Relaxed surfaces of N3Hf4Sn2 (P-3m1)

Miller indices refer to the conventional cell with roughly a = 3.2 Å, c = 15.3 Å. A slab's termination, or an adsorbate's site, needn't be the most stable one. Unless it was free, the lattice is the bulk crystal's, which may come from another functional.

A (0001) slab (4 Hf, 3 N and 2 Sn atoms), relaxed in RPBE:
9
Lattice="3.2619 0 0 -1.631 2.8249 0 0 0 27.9015" pbc="T T F"
Sn 1.631 0.942 7.462
Hf 0 0 10.067
N 0 1.883 11.336
Hf 1.631 0.942 12.595
N 0 0 13.951
Hf 0 1.883 15.306
N 1.631 0.942 16.565
Hf 0 0 17.834
Sn 0 1.883 20.44

A (0001) slab with O added as an adsorbate (12 Hf, 9 N, 1 O and 6 Sn atoms), relaxed in RPBE with the first 21 atoms held:
28
Lattice="0 5.6498 0 -4.8929 2.8249 0 0 0 27.9015" pbc="T T F"
Sn -1.631 0.942 6.212
Sn -3.262 3.767 6.212
Sn 0 3.767 6.212
Hf 0 0 8.817
Hf -1.631 2.825 8.817
Hf -3.262 5.65 8.817
N -3.262 1.883 10.086
N 0 1.883 10.086
N -1.631 4.708 10.086
Hf -1.631 0.942 11.345
Hf -3.262 3.767 11.345
Hf 0 3.767 11.345
N 0 0 12.701
N -1.631 2.825 12.701
N -3.262 5.65 12.701
Hf -3.262 1.883 14.056
Hf 0 1.883 14.056
Hf -1.631 4.708 14.056
N -1.631 0.942 15.315
N -3.262 3.767 15.315
N 0 3.767 15.315
Hf -4.892 2.825 16.545
Hf -1.631 2.825 16.545
Hf -3.262 5.65 16.751
O -3.263 5.649 18.812
Sn -0.276 1.724 19.203
Sn -3.265 2.197 19.249
Sn -1.36 4.549 19.249

A (0001) slab with H2O added as an adsorbate (2 H, 12 Hf, 9 N, 1 O and 6 Sn atoms), relaxed in RPBE with the first 21 atoms held:
30
Lattice="0 5.6498 0 -4.8929 2.8249 0 0 0 27.9015" pbc="T T F"
Sn -1.631 0.942 6.212
Sn -3.262 3.767 6.212
Sn 0 3.767 6.212
Hf 0 0 8.817
Hf -1.631 2.825 8.817
Hf -3.262 5.65 8.817
N -3.262 1.883 10.086
N 0 1.883 10.086
N -1.631 4.708 10.086
Hf -1.631 0.942 11.345
Hf -3.262 3.767 11.345
Hf 0 3.767 11.345
N 0 0 12.701
N -1.631 2.825 12.701
N -3.262 5.65 12.701
Hf -3.262 1.883 14.056
Hf 0 1.883 14.056
Hf -1.631 4.708 14.056
N -1.631 0.942 15.315
N -3.262 3.767 15.315
N 0 3.767 15.315
Hf -1.632 2.825 16.574
Hf 0 5.649 16.575
Hf -3.262 5.65 16.575
Sn -3.262 1.884 19.163
Sn 0 1.884 19.176
Sn -1.631 4.708 19.163
H -0.87 1.491 22.946
O -1.576 1.105 23.489
H -1.105 6.105 24.036
